Relaxed point defects in MgHgSn2As4 (I-4)

Each is one defect in a periodic cell, named by the atoms that it adds and removes. Nearby atoms may have rearranged, and its site needn't be the most stable one. Unless it was free, the lattice is the bulk crystal's, which may come from another functional.

Hg in place of one As atom (As23Hg7Mg6Sn12, charge -1), relaxed in r2SCAN+rVV10:
48
Lattice="3.0477 -9.1431 -5.9605 3.0477 9.1431 -5.9605 9.1431 -3.0477 5.9605" pbc="T T T"
Hg 6.216 -3.126 -8.853
As 7.817 -4.688 -7.473
As 4.51 4.585 -7.473
As 4.579 -1.521 -7.443
As 10.638 -1.468 -7.435
As 7.615 1.577 -7.412
Sn 6.202 -6.064 -5.966
Mg 9.127 -3.034 -5.986
Sn 5.989 0.104 -5.982
Mg 3.066 -3.02 -5.937
As 10.738 -4.456 -4.558
As 7.504 -1.545 -4.591
As 4.57 1.722 -4.556
As 7.526 4.688 -4.562
As 4.66 -4.504 -4.512
As 13.681 -1.462 -4.499
As 10.634 1.642 -4.52
As 4.522 7.711 -4.454
As 7.661 -7.6 -4.423
Hg 9.443 -0.364 -3.313
Hg 3.032 0.188 -3.098
Sn 6.071 -9.08 -2.955
Hg 3.085 -6.023 -3.032
Hg 9.24 -5.939 -3.017
Sn 12.231 -3.043 -2.988
Sn 6.395 2.889 -2.991
Sn 6.07 -2.969 -2.915
Hg 9.112 5.898 -2.822
As 10.698 -7.566 -1.466
As 7.607 -4.51 -1.469
As 4.48 -1.438 -1.5
Hg 7.393 0.623 -1.463
As 10.751 -1.532 -1.4
As 1.532 1.578 -1.397
As 10.677 4.473 -1.3
Sn 2.93 -2.962 -0.051
Sn 8.918 2.838 -0.09
Mg 12.153 -12.132 0.01
Sn 9.124 -9.064 -0.025
Mg 6.025 -5.965 0.005
Sn 9.13 -3.016 0.046
Mg 12.118 0.15 0.05
Mg 5.87 -0.447 0.435
As 10.669 -4.572 1.481
As 10.636 1.618 1.544
As 7.713 -1.636 1.735
Sn 9.113 -6.026 3.013
Sn 9.219 0.059 3.037

Hg in place of one As atom (As23Hg7Mg6Sn12, charge +3), relaxed in r2SCAN+rVV10:
48
Lattice="3.0477 -9.1431 -5.9605 3.0477 9.1431 -5.9605 9.1431 -3.0477 5.9605" pbc="T T T"
Hg 6.233 -2.933 -8.827
As 7.621 1.556 -7.482
As 7.66 -4.644 -7.366
As 4.528 -1.528 -7.403
As 10.614 -1.475 -7.438
As 4.547 4.581 -7.423
Mg 9.205 -3.068 -5.986
Mg 15.174 -3.073 -5.951
Sn 6.122 0.013 -6.034
Sn 12.153 0.009 -5.952
Mg 9.089 3.046 -5.957
Sn 6.042 -6.13 -5.936
Mg 3.044 -3.049 -5.915
As 7.547 -1.623 -4.555
As 4.504 1.461 -4.568
As 7.639 -7.586 -4.49
As 4.564 -4.566 -4.494
As 13.674 -1.534 -4.511
As 10.643 1.581 -4.473
As 7.59 4.582 -4.508
As 4.589 7.666 -4.51
As 10.656 -4.574 -4.441
Hg 9.355 -0.328 -3.257
Sn 5.869 3.154 -3.206
Sn 6.098 -9.098 -3
Hg 2.997 -6.079 -3.023
Sn 6.073 -3.091 -2.975
Sn 12.216 -3.043 -2.984
Hg 2.922 0.043 -3.013
Hg 9.137 -6.09 -2.895
Sn 12.179 3.046 -2.937
As 4.543 -1.518 -1.573
Hg 7.822 1.656 -1.641
As 10.592 4.573 -1.52
As 10.663 -7.604 -1.406
As 7.562 -4.573 -1.448
As 10.695 -1.565 -1.401
As 1.456 1.5 -1.434
Sn 9.111 -3.086 0.012
Sn 3.024 -3.003 -0.043
Mg 12.164 0.055 -0.011
Mg 5.925 -0.153 0.1
Sn 9.405 3.162 0.287
As 10.614 -4.62 1.478
As 7.672 -1.463 1.451
As 10.76 1.461 1.653
Hg 6.029 -2.92 2.912
Sn 9.105 0.014 3.07

Hg in place of one As atom (As23Hg7Mg6Sn12, charge -2, atomic moments summing to 0.5 μB), relaxed in r2SCAN+rVV10:
48
Lattice="3.0477 -9.1431 -5.9605 3.0477 9.1431 -5.9605 9.1431 -3.0477 5.9605" pbc="T T T"
Hg 6.236 -3.075 -8.875
As 7.795 -4.641 -7.48
As 4.502 4.6 -7.462
As 4.587 -1.538 -7.439
As 10.63 -1.474 -7.41
As 7.625 1.558 -7.405
Sn 6.21 -6.076 -6.008
Mg 3.072 -3.066 -5.971
Mg 9.156 -3.062 -5.971
Sn 6.003 0.075 -5.981
Mg 3.053 -9.02 -5.92
As 10.775 -4.479 -4.551
As 7.504 -1.595 -4.625
As 4.553 1.717 -4.603
As 7.528 4.679 -4.551
As 7.694 -7.648 -4.516
As 4.635 -4.568 -4.529
As 13.652 -1.464 -4.481
As 4.557 7.733 -4.473
As 10.582 1.608 -4.444
Hg 9.223 -0.283 -3.162
Hg 9.24 -6.004 -3.076
Hg 3.039 0.154 -3.148
Sn 6.112 -9.07 -2.965
Hg 3.063 -6.052 -2.995
Sn 12.223 -3.052 -2.955
Sn 6.064 -3.02 -2.968
Sn 6.31 2.91 -3.004
Hg 9.108 5.944 -2.833
As 4.492 -1.47 -1.564
As 10.696 -7.605 -1.49
As 7.604 -4.564 -1.507
As 1.551 1.566 -1.457
As 10.717 -1.552 -1.436
Hg 7.496 0.986 -1.368
As 10.752 4.572 -1.324
Sn 2.962 -2.957 -0.062
Sn 9.063 2.919 -0.086
Sn 9.089 -9.042 0.009
Mg 6.035 -5.988 0.025
Sn 9.131 -3.056 0.006
Mg 12.083 0.124 -0.004
Mg 5.983 -0.385 0.231
As 10.669 -4.611 1.439
As 10.686 1.615 1.54
As 7.695 -1.643 1.661
Sn 9.108 -6.025 3.004
Sn 9.21 0.045 2.987

Hg in place of one As atom (As23Hg7Mg6Sn12, charge +2, atomic moments summing to 0.6 μB), relaxed in r2SCAN+rVV10:
48
Lattice="3.0477 -9.1431 -5.9605 3.0477 9.1431 -5.9605 9.1431 -3.0477 5.9605" pbc="T T T"
Hg 6.263 -2.94 -8.783
As 7.621 1.547 -7.469
As 7.707 -4.67 -7.383
As 4.523 -1.531 -7.413
As 10.623 -1.481 -7.438
As 4.544 4.604 -7.441
Mg 9.206 -3.077 -5.985
Sn 6.085 0.017 -6.031
Sn 12.153 0.018 -5.953
Mg 9.082 3.06 -5.953
Sn 6.067 -6.114 -5.945
Mg 3.033 -3.055 -5.925
Mg 15.185 -3.062 -5.938
As 7.531 -1.62 -4.573
As 4.434 1.472 -4.634
As 7.644 -7.581 -4.482
As 4.568 -4.563 -4.499
As 10.7 -4.557 -4.468
As 13.672 -1.526 -4.503
As 10.631 1.584 -4.472
As 7.561 4.568 -4.498
As 4.589 7.67 -4.497
Hg 9.319 -0.323 -3.249
Sn 5.886 3.039 -3.204
Sn 6.105 -9.1 -2.996
Hg 3.003 -6.079 -3.012
Sn 6.069 -3.083 -2.973
Sn 12.206 -3.036 -2.977
Hg 2.933 0.032 -3.008
Hg 9.17 -6.052 -2.93
Sn 12.159 3.072 -2.94
As 4.551 -1.512 -1.554
Hg 7.766 1.688 -1.61
As 7.566 -4.573 -1.456
As 10.616 4.579 -1.473
As 10.666 -7.612 -1.43
As 10.682 -1.548 -1.409
As 1.469 1.504 -1.424
Sn 9.105 -3.075 0.009
Sn 3.027 -3.007 -0.028
Mg 12.135 0.101 -0.031
Mg 5.946 -0.134 0.094
Sn 9.356 3.054 0.242
As 10.608 -4.617 1.466
As 7.664 -1.467 1.466
As 10.809 1.492 1.695
Hg 6.046 -2.977 2.937
Sn 9.14 0.014 3.055

Hg in place of one As atom (As63Hg17Mg16Sn32, charge +1), relaxed in r2SCAN+rVV10:
128
Lattice="0 -12.1908 -11.9211 -12.1908 0 -11.9211 12.1908 0 -11.9211" pbc="T T T"
As 1.532 -10.673 -31.289
Sn -0.098 -12.158 -29.894
Mg 2.973 -9.092 -29.82
As -1.761 -10.672 -28.551
As 4.559 -10.57 -28.347
As 1.411 -7.652 -28.339
Sn -0.211 -9.277 -27.043
Hg -9.146 -12.176 -26.77
Hg -3.149 -12.17 -26.845
Hg -3.02 -6.07 -26.802
Hg 2.959 -6.177 -26.746
Hg 1.599 -10.422 -25.376
As -1.478 -7.681 -25.389
As -4.63 -10.631 -25.318
As 7.6 -10.637 -25.302
As 4.575 -7.669 -25.258
As 1.475 -4.544 -25.301
Mg -6.113 -12.183 -23.856
Sn -3.053 -9.117 -23.887
Mg 0.064 -6.21 -23.896
Sn -3.003 -3.087 -23.852
Mg 6.15 -12.175 -23.798
Sn 3.325 -9.297 -23.603
As -7.635 -10.671 -22.388
As 10.664 -10.672 -22.377
As -1.49 -10.589 -22.382
As -4.571 -7.604 -22.389
As 1.66 -7.65 -22.395
As 7.641 -7.548 -22.38
As -1.483 -4.676 -22.43
As 4.58 -4.553 -22.371
As 1.516 -1.501 -22.392
As 4.838 -10.723 -22.097
Sn -9.161 -12.175 -20.9
Sn -3.023 -12.145 -20.906
Sn -3.043 -6.104 -20.895
Sn 3.072 -6.062 -20.868
Hg 0.008 -3.102 -20.902
Hg -6.119 -9.121 -20.847
Hg 0.077 -9.053 -20.803
Hg -6.081 -3.036 -20.819
Hg 6.269 -8.983 -20.644
As -4.544 -10.651 -19.373
As 1.569 -10.682 -19.351
As -7.672 -7.596 -19.359
As 10.634 -7.532 -19.41
As -4.542 -4.61 -19.356
As 7.655 -4.54 -19.354
As -1.556 -1.564 -19.422
As 4.528 -1.469 -19.355
As 7.676 -10.761 -19.322
As -1.551 -7.592 -19.345
As 4.551 -7.541 -19.301
As 1.554 -4.572 -19.348
Mg 9.042 -9.016 -18.019
Sn -6.097 -12.158 -17.895
Sn 0.017 -12.178 -17.876
Mg -3.039 -9.143 -17.888
Mg 3.061 -9.138 -17.893
Sn -6.111 -6.103 -17.884
Sn 0.001 -6.08 -17.879
Sn 6.089 -6.011 -17.853
Mg -3.053 -3.054 -17.907
Mg 3.024 -2.994 -17.89
Sn -6.116 -0.024 -17.868
Mg -9.15 -3.093 -17.833
As 4.569 -10.651 -16.417
As -1.51 -10.638 -16.415
As -4.582 -7.646 -16.425
As 1.528 -7.625 -16.427
As 7.599 -7.583 -16.417
As -7.66 -4.641 -16.367
As -1.538 -4.555 -16.414
As 4.559 -4.478 -16.392
As 10.663 -4.518 -16.437
As -4.613 -1.596 -16.426
As 1.398 -1.503 -16.443
As 7.623 -1.489 -16.415
Hg 3.274 -0.28 -15.151
Hg -3.02 -12.169 -14.854
Sn -6.085 -9.113 -14.878
Sn 0.002 -9.122 -14.926
Sn 6.089 -9.125 -14.945
Hg -3.07 -6.108 -14.873
Hg 3.068 -6.101 -14.891
Sn -6.136 -3.086 -14.923
Sn -0.034 -3.058 -14.902
Sn 6.136 -3.016 -14.909
As -1.536 -1.488 -13.455
As 1.487 -10.627 -13.395
As -1.497 -7.625 -13.395
As 4.608 -7.626 -13.4
As 7.603 -4.552 -13.397
As -4.601 -4.546 -13.394
As 1.503 -4.547 -13.413
As -7.591 -1.546 -13.397
As 10.706 -1.543 -13.39
As 4.641 -1.53 -13.336
Mg -0.002 -12.175 -11.937
Sn -3.044 -9.125 -11.914
Sn 3.043 -9.123 -11.934
Mg -6.108 -6.072 -11.925
Mg 0 -6.081 -11.942
Mg 6.101 -6.088 -11.937
Sn 3.052 -3.062 -11.93
Sn -9.147 -3.039 -11.927
Sn -3.066 -3 -11.939
Mg -0.117 -0.107 -11.819
As 1.525 -7.582 -10.469
As 4.584 -4.577 -10.457
As -1.502 -4.518 -10.5
As 7.651 -1.556 -10.475
As -4.567 -1.465 -10.454
As 1.599 -1.449 -10.476
Sn 3.043 -6.076 -8.973
Sn -3.034 -6.006 -8.997
Sn 9.145 -0.021 -8.991
Hg -0.005 -9.115 -8.922
Hg -6.094 -3.009 -8.9
Hg 0.005 -2.988 -8.929
Sn 3.112 -0.004 -8.896
As 1.555 -4.547 -7.463
As 4.536 -1.57 -7.38
As -1.543 -1.463 -7.447
Sn -0.011 -6.05 -5.997
Mg -3.046 -2.997 -5.978
As 1.532 -1.53 -4.486
Sn 0.001 -3.038 -3.009

Hg in place of one As atom (As63Hg17Mg16Sn32, atomic moments summing to 0.5 μB), loosely relaxed in r2SCAN+rVV10:
128
Lattice="0 -12.1908 -11.9211 -12.1908 0 -11.9211 12.1908 0 -11.9211" pbc="T T T"
Hg 0 -9.118 -32.747
As 1.545 -10.663 -31.266
Sn -0.093 -12.145 -29.867
Mg 3.013 -9.117 -29.763
As -1.682 -10.612 -28.49
As 4.537 -10.645 -28.28
As 1.427 -7.66 -28.312
Hg -3.116 -12.132 -26.883
Sn -0.132 -9.261 -26.905
Hg -9.134 -12.169 -26.78
Hg 9.164 -12.175 -26.762
Sn 6.079 -9.128 -26.786
Hg 2.989 -6.19 -26.752
Hg -3.007 -6.07 -26.805
Hg 1.658 -10.658 -25.405
As -1.489 -7.637 -25.364
As -4.609 -10.627 -25.313
As 7.604 -10.634 -25.29
As 1.493 -4.548 -25.302
As 4.583 -7.662 -25.237
Mg -6.101 -12.173 -23.852
Sn -3.038 -9.102 -23.88
Mg 0.037 -6.161 -23.871
Mg 6.113 -12.143 -23.796
Mg -6.076 -6.088 -23.85
Sn -3.017 -3.069 -23.835
Sn 3.188 -9.254 -23.647
As -7.623 -10.667 -22.376
As 10.665 -10.669 -22.364
As -1.456 -10.614 -22.425
As -4.565 -7.604 -22.372
As 1.62 -7.587 -22.368
As 7.633 -7.556 -22.36
As -1.492 -4.635 -22.394
As 4.584 -4.541 -22.355
As 1.517 -1.495 -22.372
As 4.766 -10.659 -22.152
Sn -9.157 -12.165 -20.885
Sn -2.994 -12.136 -20.915
Sn -3.039 -6.1 -20.882
Sn 3.056 -6.042 -20.856
Hg -0.001 -3.069 -20.857
Sn 3.117 -12.171 -20.829
Hg -6.109 -9.121 -20.821
Hg 0.054 -9.06 -20.829
Hg -6.076 -3.045 -20.812
Hg 6.233 -9.021 -20.647
As -4.523 -10.658 -19.371
As 1.568 -10.667 -19.354
As 10.641 -7.527 -19.393
As 7.663 -4.539 -19.353
As -1.574 -1.53 -19.398
As 4.548 -1.458 -19.354
As 7.681 -10.743 -19.307
As -7.669 -7.602 -19.335
As -1.553 -7.598 -19.337
As 4.551 -7.528 -19.305
As -4.535 -4.603 -19.342
As 1.549 -4.561 -19.324
Mg 9.075 -9.032 -17.988
Sn 0.027 -12.167 -17.87
Sn -6.09 -12.149 -17.875
Mg -3.04 -9.146 -17.873
Mg 3.06 -9.125 -17.891
Sn -6.108 -6.097 -17.871
Sn -0.002 -6.084 -17.87
Sn 6.106 -6.022 -17.851
Mg -3.046 -3.05 -17.889
Mg 3.077 -3.026 -17.901
Sn -6.111 -0.016 -17.864
Mg -9.138 -3.08 -17.845
As 1.398 -1.581 -16.524
As -1.507 -10.641 -16.398
As 4.579 -10.633 -16.415
As -4.601 -7.664 -16.415
As 1.532 -7.622 -16.411
As 7.617 -7.589 -16.41
As -7.653 -4.619 -16.365
As -1.557 -4.579 -16.4
As 4.589 -4.49 -16.375
As 10.674 -4.512 -16.434
As -4.605 -1.58 -16.418
As 7.629 -1.499 -16.406
Hg 3.126 -0.327 -15.048
Sn 0.006 -9.121 -14.91
Sn 6.103 -9.118 -14.929
Hg -3.098 -6.128 -14.865
Hg 3.062 -6.078 -14.876
Sn -6.129 -3.072 -14.915
Sn -0.038 -3.061 -14.922
Sn 6.161 -3.032 -14.883
As -1.539 -1.489 -13.475
As 1.496 -10.631 -13.385
As -1.493 -7.616 -13.381
As 4.609 -7.62 -13.392
As 7.631 -4.565 -13.385
As -4.607 -4.542 -13.384
As 1.505 -4.523 -13.401
As -7.59 -1.536 -13.387
As 10.713 -1.544 -13.377
As 4.663 -1.541 -13.343
Mg 0 -12.172 -11.921
Sn -3.042 -9.117 -11.9
Sn 3.051 -9.123 -11.922
Mg -6.108 -6.07 -11.906
Mg 0.014 -6.066 -11.935
Sn -9.148 -3.035 -11.914
Sn -3.051 -2.997 -11.949
Sn 3.078 -3.05 -11.917
Mg -0.051 -0.116 -11.891
As 1.525 -7.584 -10.46
As -1.496 -4.512 -10.492
As -4.542 -1.453 -10.462
As 1.605 -1.459 -10.456
As 7.63 -1.532 -10.472
As 4.591 -4.591 -10.444
Sn 3.049 -6.086 -8.958
Sn -3.029 -6.01 -8.993
Sn 9.131 -0.009 -8.985
Hg -6.073 -2.986 -8.906
Hg 0.023 -2.988 -8.916
As 1.563 -4.556 -7.449
As -1.533 -1.458 -7.442
As 4.541 -1.547 -7.39
Sn 0.01 -6.062 -5.968
Mg -3.038 -2.992 -5.974
As 1.541 -1.53 -4.486
Sn 0.013 -3.038 -2.996
